Relaxed structures: Al3Sr on amorphous ZrO2

The learned potential PET-MAD made the oxide and the electrode by melting and quenching. DFT then relaxed the atoms toward forces of 0.1 eV/Å.

A periodic stack of oxide and electrode (Al35O84Sr11Zr42), relaxed in r2SCAN:
172
Lattice="10.5 0 0 0 10.5 0 0 0 26.0183" pbc="T T T"
Zr 6.55 8.363 0.087
Zr 7.834 1.689 0.25
Zr 4.162 0.01 0.333
Zr 3.726 3.42 0.561
O 0.375 5.17 0.755
O 6.758 10.485 0.779
O 7.397 3.759 0.954
O 1.844 2.565 1.055
O 5.906 6.549 1.086
Zr 9.994 6.831 1.166
O 4.752 8.77 1.208
O 9.742 2.631 1.271
O 2.338 10.224 1.307
O 8.157 8.339 1.406
O 4.594 1.67 1.684
O 2.125 7.402 1.805
O 10.482 10.498 1.912
O 3.788 4.882 2.017
Zr 4.092 7.106 2.183
Zr 8.352 10.11 2.325
O 8.693 5.693 2.382
O 7.628 1.683 2.575
Zr 0.865 1.898 2.663
Zr 8.383 3.627 2.737
Zr 1.461 8.992 2.904
O 10.209 7.79 3.063
Zr 5.698 1.355 3.424
O 3.416 8.635 3.613
O 6.586 9.987 3.571
O 2.519 2.837 3.747
O 10.164 3.134 3.763
O 5.868 3.404 3.884
O 4.872 6.324 4.013
O 1.488 0.384 4.091
Zr 3.895 4.398 4.065
Zr 8.836 6.608 4.167
O 9.146 10.211 4.37
O 4.175 0.668 4.73
O 8.193 4.561 4.652
O 2.435 5.291 5.098
O 7.419 7.701 5.114
O 10.276 6.011 5.339
O 1.278 8.588 5.319
O 6.775 1.399 5.435
Zr 3.451 9.342 5.484
Zr 7.353 9.954 5.478
Zr 2.75 1.925 5.564
O 4.219 3.242 5.816
Zr 10.051 3.867 5.813
Zr 5.554 6.994 5.791
Zr 0.188 10.408 5.801
O 0.631 2.044 5.996
Zr 6.575 3.417 5.989
Zr 1.59 6.609 6.252
O 3.567 7.463 6.306
O 5.517 9.149 6.305
O 6.119 5.331 6.543
O 2.375 0.124 6.708
O 8.474 3.415 6.896
O 8.87 9.927 6.895
O 0.569 4.828 7.409
Al 1.514 0.07 8.413
Al 9.36 10.027 8.634
Al 1.496 5.373 8.915
Sr 5.523 9.777 8.851
Sr 8.765 4.51 9.038
Al 5.561 2.674 9.161
Al 1.044 7.978 9.427
Al 2.953 1.895 9.673
Al 3.875 4.618 9.774
Al 10.389 1.719 9.956
Al 7.737 1.372 10.098
Al 3.69 7.306 10.177
Al 8.908 7.863 10.304
Al 2.749 9.835 10.662
Al 1.266 3.693 11.024
Al 10.411 9.851 11.236
Al 0.033 6.078 11.63
Al 7.499 9.782 11.704
Sr 6.335 6.137 11.886
Al 4.907 9.029 12.044
Al 1.516 1.271 12.095
Al 2.817 5.601 12.054
Sr 4.714 2.251 12.461
Sr 8.997 2.027 13.257
Sr 1.98 8.419 13.415
Al 8.787 5.336 14.094
Sr 1.203 4.242 14.48
Al 7.122 10.012 14.487
Al 3.912 5.785 14.572
Al 1.757 0.993 14.663
Al 5.123 8.166 14.66
Al 6.267 4.517 14.886
Al 10.11 9.778 15.136
Al 4.319 0.233 15.2
Al 10.255 7.038 15.456
Al 6.3 1.964 15.573
Al 7.554 7.281 15.555
Al 8.363 0.743 16.588
Al 2.234 9.735 16.553
Al 0.36 1.55 16.827
Al 5.254 6.32 16.766
Al 2.425 7.008 16.753
Sr 8.548 4.491 17.344
Sr 3.475 2.626 17.684
Sr 5.904 9.287 17.738
Sr 10.029 8.55 18.239
O 1.898 6.79 18.755
O 9.347 6.134 19.19
O 1.577 3.878 19.429
O 5.045 3.71 19.454
O 7.76 8.844 19.51
O 4.253 9.351 19.505
O 8.48 2.472 19.628
O 10.142 0.211 19.813
Zr 8.019 0.336 19.933
Zr 3.455 7.553 19.926
Zr 0.059 2.397 20.046
Zr 0.666 5.603 19.983
O 6.118 1.097 20.178
O 3.209 1.966 20.234
Zr 6.689 3.356 20.541
Zr 8.288 7.179 20.722
Zr 3.501 4.002 20.822
O 4.543 6.168 20.79
O 10.127 8.111 20.794
Zr 4.272 0.396 20.86
O 10.062 4.121 21.087
O 7.379 5.226 21.051
O 2.198 8.384 21.287
O 2.084 5.578 21.423
Zr 0.554 9.802 21.457
O 0.023 1.482 21.923
O 6.782 7.741 22.016
O 8.075 10.397 21.959
O 5.24 3.936 22.096
O 2.423 0.123 22.186
O 4.665 9.159 22.166
O 7.685 2.683 22.302
O 9.132 6.472 22.598
O 4.87 1.258 22.689
O 2.702 3.395 22.657
Zr 5.768 6.105 22.664
Zr 8.962 4.391 22.841
Zr 6.448 9.632 23.161
Zr 3.02 8.561 23.252
O 3.813 6.635 23.392
O 10.376 9.666 23.371
Zr 9.151 1.046 23.48
Zr 2.095 5.404 23.524
Zr 2.722 1.597 23.56
O 7.094 4.72 23.747
O 1.316 7.318 23.711
Zr 6.007 2.69 23.762
O 0.218 4.715 23.896
Zr 9.645 7.743 24.114
O 7.126 1.003 24.222
O 7.894 8.82 24.373
O 9.103 2.921 24.514
O 6.109 6.911 24.563
O 1.044 1.617 24.66
O 5.235 9.512 24.8
O 2.63 9.945 24.778
O 4.07 1.776 25.111
O 2.435 4.226 25.208
O 5.202 4.071 25.31
O 9.384 0.461 25.468
O 8.716 6.44 25.529
Zr 0.396 3.506 25.7
Zr 6.828 5.298 25.771
O 0.113 8.37 25.899
Zr 0.766 10.294 25.854

A periodic stack of oxide and electrode (Al35O84Sr11Zr42), relaxed in r2SCAN:
172
Lattice="10.5 0 0 0 10.5 0 0 0 25.2676" pbc="T T T"
Zr 3.707 8.206 0.142
O 4.447 10.051 0.227
O 0.338 0.507 0.332
O 8.608 4.116 0.393
Zr 7.435 2.396 0.54
O 3.316 3.417 0.562
Zr 2.137 5.249 0.636
Zr 6.422 5.907 0.606
Zr 1.7 2.014 0.686
O 4.383 6.336 0.801
O 6.706 8.073 0.794
O 8.053 0.483 0.993
O 5.515 1.644 1.004
O 1.92 7.322 1.12
O 6.182 4.062 1.441
O 8.198 6.221 1.705
O 9.252 8.842 1.744
O 3.138 1.205 2.016
O 0.537 5.287 2.111
Zr 9.691 0.459 2.205
Zr 4.875 0.01 2.344
Zr 4.541 3.217 2.312
O 3.997 8.599 2.261
O 0.687 1.889 2.52
O 8.589 2.554 2.468
Zr 9.09 4.598 2.475
O 3.111 4.95 2.538
Zr 0.572 7.805 2.634
Zr 7.672 7.866 2.85
O 6.038 6.552 3.043
O 0.884 9.745 3.032
Zr 4.009 6.783 3.091
O 6.61 9.721 3.196
O 5.305 1.756 3.529
Zr 2.048 0.882 3.841
O 9.523 7.173 3.847
O 1.937 6.856 3.925
Zr 1.64 4.527 4.036
O 8.955 0.559 4.114
O 5.068 4.276 4.106
O 2.737 2.824 4.182
O 10.266 3.924 4.209
O 7.815 4.55 4.218
O 3.748 10.346 4.297
Zr 8.811 2.528 4.753
O 7.285 7.899 4.909
Zr 6.349 5.732 5.106
O 4.341 6.796 5.107
Zr 7.169 10.184 5.154
Zr 5.175 2.703 5.391
O 7.054 1.854 5.532
O 1.7 0.288 5.746
O 1.975 5.045 5.936
Zr 9.107 7.554 5.994
O 0.601 8.211 6.011
Zr 2.402 7.137 6.051
O 10.02 1.877 6.271
O 8.72 9.524 6.306
O 5.627 10.136 6.311
Zr 3.671 10.326 6.439
O 5.729 4.332 6.566
O 7.791 6.115 6.67
O 3.918 1.899 6.779
Zr 0.098 10.265 6.863
O 3.197 8.549 7.207
Al 2.082 4.791 7.778
Al 10.401 2.621 7.909
Al 5.89 4.312 8.382
Al 3.302 2.391 8.477
Al 7.995 6.054 8.49
Al 9.938 7.924 9.041
Al 10.449 5.115 9.162
Al 1.405 0.699 9.317
Al 9.073 0.658 9.329
Al 8.165 3.268 9.39
Sr 2.675 7.845 9.506
Al 5.741 1.952 9.747
Al 3.834 4.639 10.039
Al 7.664 8.656 10.049
Al 5.802 6.486 10.061
Al 5.334 9.724 10.5
Al 0.003 2.572 10.744
Al 6.069 3.986 11.645
Al 1.558 4.805 11.62
Sr 8.89 5.662 11.789
Sr 3.269 1.693 11.971
Sr 7.626 1.226 12.163
Sr 10.486 9.471 12.184
Al 7.24 8.44 12.776
Sr 4.207 6.576 12.868
Al 10.448 2.86 13.406
Al 5.133 9.87 13.812
Al 1.067 6.729 13.971
Al 7.765 3.724 14.168
Al 2.491 9.213 14.321
Al 2.164 4.02 14.439
Al 5.016 3.845 14.465
Al 8.944 7.215 14.625
Al 1.12 0.965 14.821
Al 8.223 9.887 14.84
Al 6.188 7.752 15.102
Al 6.362 1.454 15.163
Al 3.744 1.53 15.258
Al 10.056 4.809 15.252
Al 4.191 9.659 16.48
Sr 3.229 6.405 16.588
Sr 8.975 1.916 16.783
Sr 7.117 5.251 16.931
Sr 0.357 8.975 16.886
Al 6.885 9.502 17.101
Sr 2.078 2.749 17.738
Zr 5.684 1.596 18.1
O 7.522 0.344 18.266
O 7.265 3.051 18.476
O 2.05 5.106 18.515
O 6.978 8.269 18.513
O 8.635 5.612 18.823
O 4.505 6.501 18.798
O 4.314 3.074 19.031
O 0.685 7.721 19.083
O 10.431 0.089 19.22
Zr 4.825 8.666 19.163
O 4.964 0.267 19.622
O 10.296 3.607 19.619
Zr 0.312 5.772 19.553
Zr 3.649 4.984 19.759
Zr 8.507 10.372 19.939
Zr 7.637 6.996 20.039
Zr 8.173 3.805 20.103
O 2.296 0.779 20.219
Zr 1.312 9.346 20.292
O 6.688 5.219 20.672
O 3.229 8.475 20.699
O 8.873 8.523 20.714
O 8.889 1.765 20.806
Zr 0.621 1.995 20.784
O 2.45 3.199 20.758
Zr 4.104 1.722 20.863
O 5.955 7.992 20.879
O 1.802 5.73 21.132
O 9.369 6.085 21.107
O 6.139 2.57 21.226
O 7.225 10.436 21.495
O 4.12 5.383 21.801
O 0.466 0.253 21.952
O 0.908 8.171 22.01
O 8.113 3.771 22.326
Zr 2.817 7.319 22.372
O 4.625 0.358 22.486
O 0.521 3.202 22.485
Zr 5.853 4.327 22.457
Zr 5.944 9.111 22.539
Zr 7.512 1.639 22.571
Zr 2.339 4.175 22.616
Zr 9.514 7.505 22.643
O 3.981 2.975 22.857
O 7.591 8.105 23.299
O 4.554 7.895 23.478
Zr 9.564 3.994 23.847
O 9.849 5.968 23.809
Zr 0.951 10.153 23.811
O 2.458 5.804 23.911
O 6.728 0.049 24.017
O 6.231 2.653 23.964
O 6.404 5.454 23.983
O 2.27 8.691 24.038
O 8.784 1.999 24.149
O 9.8 9.018 24.138
O 2.475 1.119 24.282
Zr 4.588 1.309 24.302
O 0.916 3.746 25.046
Zr 7.994 9.277 25.086

A periodic stack of oxide and electrode (Al35O84Sr11Zr42), relaxed in r2SCAN:
172
Lattice="10.5 0 0 0 10.5 0 0 0 25.9734" pbc="T T T"
O 4.343 2.36 0.021
Zr 3.779 7.216 0.103
O 2.391 0.219 0.282
Zr 6.785 5.562 0.379
Zr 8.703 8.9 0.362
O 4.87 8.984 0.399
Zr 9.721 3.889 0.569
O 8.327 2.14 0.695
O 0.985 2.546 0.764
O 2.124 8.082 0.956
O 10.344 10.332 1.045
Zr 6.255 2.152 1.101
O 0.627 5.114 1.113
O 7.265 7.617 1.194
O 5.013 6.25 1.428
O 9.8 7.78 1.619
O 2.994 3.953 1.77
O 6.094 4.059 1.844
O 7.748 10.057 1.806
O 5.081 0.701 1.905
O 8.339 5.214 1.893
Zr 1.033 6.733 2.135
Zr 5.899 9.171 2.229
Zr 1.87 9.913 2.159
Zr 9.182 1.044 2.46
O 9.676 3.068 2.656
Zr 1.644 2.721 2.908
Zr 4.359 4.919 2.945
O 2.908 6.427 2.914
O 7.214 1.93 3.092
Zr 8.412 7.044 3.089
O 3.788 9.311 3.092
O 0.684 0.823 3.182
Zr 7.722 3.929 3.43
O 6.381 7.71 3.608
O 1.366 8.499 3.735
O 10.376 6.385 3.754
O 3.538 2.879 3.903
Zr 4.136 0.806 3.954
O 6.092 10.252 4.146
O 5.822 4.198 4.351
O 9.058 0.652 4.491
O 8.042 5.582 4.535
Zr 3.242 7.744 4.531
O 8.709 8.199 4.763
O 0.961 2.933 4.859
O 3.887 5.621 5.014
Zr 7.202 1.241 5.184
O 2.632 0.372 5.265
Zr 0.534 0.67 5.389
O 7.946 3.134 5.49
Zr 0.165 7.536 5.472
Zr 6.754 8.555 5.505
O 5.135 1.732 5.704
Zr 4.257 3.663 5.775
O 4.667 8.565 5.819
O 2.117 7.488 6.122
Zr 7.283 4.973 6.396
O 0.084 9.464 6.353
O 0.074 5.753 6.56
O 6.714 6.899 6.62
O 7.219 10.278 6.594
Zr 0.514 3.747 6.689
O 10.464 1.751 6.989
O 2.616 3.583 7.078
O 5.508 4.421 7.141
Sr 4.147 0.014 7.329
Sr 4.36 6.647 7.378
Sr 9.125 0.025 8.225
Al 8.526 4.551 8.938
Al 2.627 3.861 8.966
Sr 0.866 6.737 9.092
Al 8.207 7.207 9.441
Al 0.178 3.369 9.9
Al 3.673 8.466 10.033
Al 6.344 8.872 10.281
Al 4.845 0.565 10.647
Al 7.966 2.621 10.742
Sr 5.507 5.021 10.664
Al 2.508 2.115 11.04
Al 9.499 9.012 11.092
Al 8.968 5.385 11.434
Al 10.183 1.139 11.494
Al 1.765 9.492 11.567
Al 2.898 6.691 11.961
Al 1.017 4.513 12.107
Al 7.355 7.654 12.448
Al 0.315 7.132 12.524
Al 4.685 8.855 12.534
Al 4.306 1.489 13.056
Al 9.171 3.233 13.111
Sr 7.353 0.386 13.2
Al 3.351 4.033 13.216
Al 5.999 3.543 13.603
Al 10.243 9.312 13.85
Al 7.756 5.507 13.943
Al 4.886 6.23 13.851
Al 2.262 8.304 14.228
Sr 1.268 1.71 14.426
Al 8.369 7.907 15.091
Al 5.733 8.506 15.066
Al 3.847 10.423 15.217
Al 8.065 3.29 15.511
Sr 0.422 5.498 15.574
Al 5.588 2.079 15.739
Al 3.81 4.181 15.892
Al 3.653 7.076 16.203
Al 3.343 1.728 17.172
Sr 6.599 6.084 17.315
Sr 8.048 0.23 17.378
Sr 1.412 9.376 17.453
Al 4.948 9.647 17.465
O 10.214 0.278 18.498
O 3.969 9.37 19.005
O 0.467 4.416 19.126
O 1.528 7.725 19.287
O 7.597 5.252 19.421
O 5.639 7.331 19.433
Zr 2.365 4.127 19.817
O 3.777 5.568 19.777
O 7.684 0.067 19.916
O 8.41 2.505 20.05
Zr 3.455 7.591 19.986
Zr 3.454 0.746 20.052
Zr 9.262 4.385 20.154
Zr 9.695 0.797 20.281
Zr 6.172 9.164 20.317
O 3.29 2.587 20.55
Zr 6.02 5.71 20.683
O 5.311 0.58 20.785
Zr 0.351 7.712 20.943
O 9.596 6.248 21.002
O 2.221 10.034 21.049
O 0.449 2.175 21.132
Zr 6.868 1.821 21.249
O 9.879 9.445 21.173
O 6.018 3.704 21.302
O 4.532 8.54 21.606
O 1.885 4.545 21.73
O 2.194 7.35 21.816
O 7.169 8.933 22.191
O 9.266 4.07 22.289
O 4.631 5.869 22.341
O 8.453 0.953 22.486
O 7.175 5.791 22.707
Zr 0.592 3.24 22.829
Zr 2.651 9.303 22.891
Zr 5.862 7.525 23.037
O 10.224 7.678 23.014
Zr 8.986 9.371 23.093
O 6.367 2.23 23.199
Zr 2.715 5.771 23.297
Zr 5.715 4.21 23.405
Zr 9.236 5.914 23.383
O 3.994 10.465 23.695
O 0.683 5.123 23.822
O 0.948 10.055 23.756
O 3.775 4.012 23.854
O 3.463 7.7 24.058
O 1.799 2.287 24.253
Zr 7.888 1.766 24.449
O 8.188 8.036 24.524
O 9.813 2.613 24.62
O 5.644 6.226 24.821
O 9.049 0.001 24.863
O 6.702 3.666 25.248
Zr 0.606 0.86 25.278
O 8.735 5.318 25.295
O 2.773 5.585 25.439
O 6.409 0.77 25.489
Zr 4.344 0.331 25.571
Zr 2.735 3.515 25.716
